Relaxed structures: P63/mmc Ru2B3(10-10) on P63/mmc Mg(10-11)

4 cells of Ru2B3(10-10) on 8 of Mg(10-11), with [1-210] along [10-1-2]; the film is strained by +1.5% and −1.5% in the plane and +0.0% along its normal. The learned potential PET-MAD placed the film on the substrate, for up to three pairs of terminations. DFT then relaxed up to 6 Å on each side of the interface, with the rest of the substrate held and the rest of the film rigid, and the same atoms of each slab alone.

The interface (120 B, 80 Mg and 80 Ru atoms), relaxed in r2SCAN+rVV10:
280
Lattice="0 11.8023 0 -12.567 0 0 0 0 35.84" pbc="T T F"
Mg -12.563 1.499 6.658
Mg -9.421 1.499 6.658
Mg -6.28 1.499 6.658
Mg -3.138 1.499 6.658
Mg -10.992 7.4 6.658
Mg -7.851 7.4 6.658
Mg -4.709 7.4 6.658
Mg -1.567 7.4 6.658
Mg -12.563 4.687 7.003
Mg -9.422 4.687 7.003
Mg -6.28 4.687 7.003
Mg -3.138 4.687 7.003
Mg -10.992 10.588 7.003
Mg -7.851 10.588 7.003
Mg -4.709 10.588 7.003
Mg -1.567 10.588 7.003
Mg -10.992 2.832 9.04
Mg -7.851 2.832 9.04
Mg -4.709 2.832 9.04
Mg -1.567 2.832 9.04
Mg -12.563 8.733 9.04
Mg -9.421 8.733 9.04
Mg -6.28 8.733 9.04
Mg -3.138 8.733 9.04
Mg -9.424 0.087 9.461
Mg -6.282 0.087 9.461
Mg -3.141 0.087 9.461
Mg 0.001 0.087 9.461
Mg -10.995 5.988 9.461
Mg -7.853 5.988 9.461
Mg -4.712 5.988 9.461
Mg -1.57 5.988 9.461
Mg -9.425 4.136 11.468
Mg -6.284 4.136 11.468
Mg -3.142 4.136 11.468
Mg 0 4.136 11.468
Mg -10.996 10.037 11.468
Mg -7.854 10.037 11.468
Mg -4.713 10.037 11.468
Mg -1.571 10.037 11.468
Mg -10.996 1.394 11.871
Mg -7.854 1.394 11.871
Mg -4.713 1.394 11.871
Mg -1.571 1.394 11.871
Mg -9.425 7.295 11.871
Mg -6.284 7.295 11.871
Mg -3.142 7.295 11.871
Mg 0 7.295 11.871
Mg -7.866 5.498 13.917
Mg -4.733 5.509 13.936
Mg -9.403 11.41 13.935
Mg -6.271 11.4 13.916
Mg -11.031 5.506 14.009
Mg -1.63 5.525 14.006
Mg -12.507 11.425 14.005
Mg -3.105 11.408 14.008
Mg -9.195 2.708 14.228
Mg -6.085 2.726 14.162
Mg -2.919 2.719 14.248
Mg -11.214 8.621 14.248
Mg -8.048 8.627 14.163
Mg -4.939 8.609 14.229
Mg -12.295 2.693 14.317
Mg -1.837 8.596 14.317
Mg -4.462 1.111 16.438
Mg -9.67 7.013 16.439
Mg -7.398 1.119 16.514
Mg -1.392 1.082 16.547
Mg -6.733 7.02 16.513
Mg -0.173 6.983 16.547
Mg -10.598 1.108 16.627
Mg -7.169 4.091 16.602
Mg -4.188 4.084 16.615
Mg -1.03 4.096 16.619
Mg -3.531 7.009 16.626
Mg -9.941 9.985 16.615
Mg -6.961 9.992 16.602
Mg -0.532 9.997 16.619
Mg -10.249 4.1 16.673
Mg -3.88 10 16.674
B -0.745 2.575 18.399
B -0.795 5.582 18.395
B -0.819 8.476 18.399
B -0.768 11.484 18.395
Ru -8.533 2.608 18.49
Ru -5.649 2.6 18.474
B -3.515 2.588 18.521
Ru -5.616 5.549 18.489
B -10.621 5.591 18.547
Ru -8.498 5.565 18.479
B -10.616 8.49 18.521
Ru -8.482 8.502 18.474
Ru -5.598 8.509 18.49
Ru -8.515 11.451 18.489
Ru -5.633 11.466 18.479
B -3.51 11.492 18.547
B -10.634 2.605 18.601
B -3.502 5.539 18.579
B -3.497 8.506 18.601
B -10.628 11.44 18.579
B -7.079 1.13 19.218
B -7.072 4.081 19.221
B -7.052 7.031 19.218
B -7.058 9.982 19.221
Ru -11.975 1.123 19.305
B -9.835 1.121 19.29
B -4.295 1.14 19.263
Ru -2.134 1.137 19.286
Ru -11.986 4.096 19.266
B -9.839 4.102 19.28
B -4.297 4.059 19.273
Ru -2.143 4.063 19.267
Ru -11.997 7.038 19.286
B -9.835 7.042 19.263
B -4.295 7.022 19.29
Ru -2.155 7.024 19.305
Ru -11.988 9.964 19.268
B -9.834 9.961 19.273
B -4.292 10.002 19.28
Ru -2.145 9.997 19.265
B -10.603 1.129 20.986
Ru -8.447 1.131 20.981
Ru -5.685 1.133 20.972
B -3.529 1.134 20.969
B -0.784 1.131 21.012
B -10.609 4.087 20.968
Ru -8.449 4.086 20.977
Ru -5.685 4.077 20.975
B -3.527 4.077 20.965
B -0.783 4.082 20.988
B -10.602 7.035 20.969
Ru -8.446 7.035 20.973
Ru -5.684 7.031 20.981
B -3.528 7.03 20.985
B -0.779 7.033 21.012
B -10.604 9.978 20.966
Ru -8.445 9.98 20.975
Ru -5.682 9.986 20.977
B -3.522 9.988 20.968
B -0.78 9.983 20.988
Ru -11.971 2.609 21.819
B -9.812 2.611 21.801
B -7.065 2.607 21.795
B -4.32 2.604 21.799
Ru -2.161 2.608 21.817
Ru -11.97 5.557 21.818
B -9.812 5.562 21.799
B -7.066 5.558 21.795
B -4.32 5.551 21.801
Ru -2.16 5.554 21.819
Ru -11.969 8.508 21.818
B -9.811 8.508 21.8
B -7.065 8.509 21.795
B -4.318 8.51 21.801
Ru -2.16 8.511 21.818
Ru -11.97 11.454 21.82
B -9.811 11.454 21.801
B -7.065 11.459 21.795
B -4.319 11.461 21.799
Ru -2.161 11.46 21.817
B -10.593 2.6 23.487
Ru -8.45 2.614 23.485
Ru -5.68 2.602 23.485
B -3.536 2.611 23.486
B -0.783 2.61 23.485
B -10.593 5.551 23.487
Ru -8.45 5.565 23.485
Ru -5.68 5.553 23.485
B -3.536 5.561 23.486
B -0.783 5.561 23.485
B -10.593 8.501 23.487
Ru -8.45 8.515 23.485
Ru -5.68 8.503 23.485
B -3.536 8.512 23.486
B -0.783 8.511 23.485
B -10.593 11.452 23.487
Ru -8.45 11.466 23.485
Ru -5.68 11.454 23.485
B -3.536 11.462 23.486
B -0.783 11.462 23.485
Ru -11.965 1.128 24.322
B -9.82 1.137 24.32
B -7.067 1.134 24.322
B -4.308 1.123 24.319
Ru -2.167 1.137 24.322
Ru -11.965 4.078 24.322
B -9.82 4.087 24.32
B -7.067 4.084 24.322
B -4.308 4.074 24.319
Ru -2.167 4.087 24.322
Ru -11.965 7.029 24.322
B -9.82 7.038 24.32
B -7.067 7.035 24.322
B -4.308 7.024 24.319
Ru -2.167 7.038 24.322
Ru -11.965 9.98 24.322
B -9.82 9.988 24.32
B -7.067 9.986 24.322
B -4.308 9.975 24.319
Ru -2.167 9.988 24.322
B -10.595 1.133 26.007
Ru -8.447 1.133 25.977
Ru -5.685 1.129 25.977
B -3.535 1.135 26.005
B -0.784 1.136 25.999
B -10.595 4.083 26.007
Ru -8.447 4.083 25.977
Ru -5.685 4.08 25.977
B -3.535 4.085 26.005
B -0.784 4.086 25.999
B -10.595 7.034 26.007
Ru -8.447 7.034 25.977
Ru -5.685 7.031 25.977
B -3.535 7.036 26.005
B -0.784 7.037 25.999
B -10.595 9.984 26.007
Ru -8.447 9.985 25.977
Ru -5.685 9.981 25.977
B -3.535 9.986 26.005
B -0.784 9.987 25.999
Ru -11.969 2.609 26.826
B -9.821 2.608 26.832
B -7.066 2.606 26.8
B -4.309 2.608 26.832
Ru -2.163 2.61 26.826
Ru -11.969 5.559 26.826
B -9.821 5.559 26.832
B -7.066 5.557 26.8
B -4.309 5.558 26.832
Ru -2.163 5.56 26.826
Ru -11.969 8.51 26.826
B -9.821 8.509 26.832
B -7.066 8.508 26.8
B -4.309 8.509 26.832
Ru -2.163 8.511 26.826
Ru -11.969 11.46 26.826
B -9.821 11.46 26.832
B -7.066 11.458 26.8
B -4.309 11.459 26.832
Ru -2.163 11.461 26.826
Ru -8.432 2.608 28.507
Ru -5.698 2.605 28.507
Ru -8.432 5.559 28.507
Ru -5.698 5.556 28.507
Ru -8.432 8.509 28.507
Ru -5.698 8.506 28.507
Ru -8.432 11.46 28.507
Ru -5.698 11.457 28.507
B -10.561 2.608 28.59
B -3.568 2.608 28.587
B -10.561 5.559 28.59
B -3.568 5.559 28.587
B -10.561 8.509 28.59
B -3.568 8.509 28.587
B -10.561 11.46 28.59
B -3.568 11.46 28.587
B -0.782 2.609 28.656
B -0.782 5.559 28.656
B -0.782 8.51 28.656
B -0.782 11.46 28.656
Ru -11.937 1.131 29.214
B -9.84 1.134 29.223
B -7.067 1.131 29.206
B -4.291 1.133 29.221
Ru -2.194 1.131 29.214
Ru -11.937 4.082 29.214
B -9.84 4.085 29.223
B -7.067 4.082 29.206
B -4.291 4.084 29.221
Ru -2.194 4.081 29.214
Ru -11.937 7.033 29.214
B -9.84 7.035 29.223
B -7.067 7.032 29.206
B -4.291 7.034 29.221
Ru -2.194 7.032 29.214
Ru -11.937 9.983 29.214
B -9.84 9.986 29.223
B -7.067 9.983 29.206
B -4.291 9.985 29.221
Ru -2.194 9.982 29.214

The strained slab of P63/mmc Ru2B3(10-10) alone (120 B and 80 Ru atoms), relaxed in r2SCAN+rVV10:
200
Lattice="0 11.8023 0 -12.567 0 0 0 0 24" pbc="T T F"
B -10.578 2.619 6.671
Ru -8.477 2.619 6.69
Ru -5.652 2.618 6.69
B -3.551 2.618 6.671
B -0.781 2.619 6.707
B -10.578 5.569 6.671
Ru -8.477 5.569 6.69
Ru -5.652 5.569 6.69
B -3.551 5.569 6.671
B -0.781 5.569 6.707
B -10.578 8.52 6.671
Ru -8.477 8.52 6.69
Ru -5.652 8.519 6.69
B -3.551 8.52 6.671
B -0.781 8.52 6.707
B -10.578 11.471 6.671
Ru -8.477 11.471 6.69
Ru -5.652 11.47 6.69
B -3.551 11.47 6.671
B -0.781 11.47 6.707
B -9.854 1.144 7.316
B -7.065 1.143 7.311
B -4.275 1.143 7.316
B -9.854 4.094 7.316
B -7.065 4.094 7.311
B -4.275 4.093 7.316
B -9.854 7.045 7.316
B -7.065 7.044 7.311
B -4.275 7.044 7.316
B -9.854 9.995 7.316
B -7.065 9.995 7.311
B -4.275 9.995 7.316
Ru -11.99 1.143 7.4
Ru -2.139 1.143 7.4
Ru -11.99 4.094 7.4
Ru -2.139 4.094 7.4
Ru -11.99 7.045 7.4
Ru -2.139 7.044 7.4
Ru -11.99 9.995 7.4
Ru -2.139 9.995 7.4
B -10.594 1.143 9.069
Ru -8.451 1.144 9.088
Ru -5.678 1.143 9.088
B -3.535 1.143 9.069
B -0.781 1.143 9.111
B -10.594 4.094 9.069
Ru -8.451 4.095 9.088
Ru -5.678 4.093 9.088
B -3.535 4.093 9.069
B -0.781 4.094 9.111
B -10.594 7.044 9.069
Ru -8.451 7.045 9.088
Ru -5.678 7.044 9.088
B -3.535 7.044 9.069
B -0.781 7.045 9.111
B -10.594 9.995 9.069
Ru -8.451 9.996 9.088
Ru -5.678 9.994 9.088
B -3.535 9.995 9.069
B -0.781 9.995 9.111
Ru -11.967 2.618 9.918
B -9.816 2.619 9.899
B -7.065 2.619 9.892
B -4.314 2.617 9.899
Ru -2.163 2.619 9.917
Ru -11.967 5.569 9.918
B -9.816 5.57 9.899
B -7.065 5.569 9.892
B -4.314 5.568 9.899
Ru -2.163 5.57 9.917
Ru -11.967 8.519 9.918
B -9.816 8.521 9.899
B -7.065 8.52 9.892
B -4.314 8.519 9.899
Ru -2.163 8.52 9.917
Ru -11.967 11.47 9.918
B -9.816 11.471 9.899
B -7.065 11.471 9.892
B -4.314 11.469 9.899
Ru -2.163 11.471 9.917
B -10.592 2.611 11.584
Ru -8.45 2.625 11.582
Ru -5.68 2.613 11.582
B -3.535 2.622 11.583
B -0.782 2.621 11.582
B -10.592 5.562 11.584
Ru -8.45 5.576 11.582
Ru -5.68 5.564 11.582
B -3.535 5.572 11.583
B -0.782 5.572 11.582
B -10.592 8.512 11.584
Ru -8.45 8.526 11.582
Ru -5.68 8.514 11.582
B -3.535 8.523 11.583
B -0.782 8.522 11.582
B -10.592 11.463 11.584
Ru -8.45 11.477 11.582
Ru -5.68 11.465 11.582
B -3.535 11.473 11.583
B -0.782 11.473 11.582
Ru -11.964 1.139 12.419
B -9.82 1.147 12.417
B -7.066 1.145 12.419
B -4.308 1.134 12.416
Ru -2.166 1.148 12.419
Ru -11.964 4.089 12.419
B -9.82 4.098 12.417
B -7.066 4.095 12.419
B -4.308 4.085 12.416
Ru -2.166 4.098 12.419
Ru -11.964 7.04 12.419
B -9.82 7.049 12.417
B -7.066 7.046 12.419
B -4.308 7.035 12.416
Ru -2.166 7.049 12.419
Ru -11.964 9.991 12.419
B -9.82 9.999 12.417
B -7.066 9.997 12.419
B -4.308 9.986 12.416
Ru -2.166 9.999 12.419
B -10.594 1.144 14.104
Ru -8.446 1.144 14.074
Ru -5.684 1.14 14.074
B -3.535 1.146 14.102
B -0.783 1.147 14.096
B -10.594 4.094 14.104
Ru -8.446 4.094 14.074
Ru -5.684 4.091 14.074
B -3.535 4.096 14.102
B -0.783 4.097 14.096
B -10.594 7.045 14.104
Ru -8.446 7.045 14.074
Ru -5.684 7.042 14.074
B -3.535 7.047 14.102
B -0.783 7.048 14.096
B -10.594 9.995 14.104
Ru -8.446 9.996 14.074
Ru -5.684 9.992 14.074
B -3.535 9.997 14.102
B -0.783 9.998 14.096
Ru -11.968 2.619 14.923
B -9.82 2.619 14.929
B -7.065 2.617 14.897
B -4.309 2.619 14.929
Ru -2.162 2.621 14.923
Ru -11.968 5.57 14.923
B -9.82 5.57 14.929
B -7.065 5.568 14.897
B -4.309 5.569 14.929
Ru -2.162 5.571 14.923
Ru -11.968 8.521 14.923
B -9.82 8.52 14.929
B -7.065 8.519 14.897
B -4.309 8.52 14.929
Ru -2.162 8.522 14.923
Ru -11.968 11.471 14.923
B -9.82 11.471 14.929
B -7.065 11.469 14.897
B -4.309 11.47 14.929
Ru -2.162 11.473 14.923
Ru -8.431 2.619 16.604
Ru -5.697 2.616 16.604
Ru -8.431 5.57 16.604
Ru -5.697 5.567 16.604
Ru -8.431 8.52 16.604
Ru -5.697 8.517 16.604
Ru -8.431 11.471 16.604
Ru -5.697 11.468 16.604
B -10.56 2.619 16.686
B -3.568 2.619 16.684
B -10.56 5.57 16.686
B -3.568 5.57 16.684
B -10.56 8.521 16.686
B -3.568 8.52 16.684
B -10.56 11.471 16.686
B -3.568 11.471 16.684
B -0.781 2.62 16.753
B -0.781 5.57 16.753
B -0.781 8.521 16.753
B -0.781 11.471 16.753
Ru -11.936 1.143 17.311
B -9.839 1.145 17.32
B -7.066 1.142 17.302
B -4.29 1.144 17.318
Ru -2.193 1.142 17.311
Ru -11.936 4.093 17.311
B -9.839 4.096 17.32
B -7.066 4.093 17.302
B -4.29 4.095 17.318
Ru -2.193 4.092 17.311
Ru -11.936 7.044 17.311
B -9.839 7.046 17.32
B -7.066 7.043 17.302
B -4.29 7.045 17.318
Ru -2.193 7.043 17.311
Ru -11.936 9.994 17.311
B -9.839 9.997 17.32
B -7.066 9.994 17.302
B -4.29 9.996 17.318
Ru -2.193 9.993 17.311
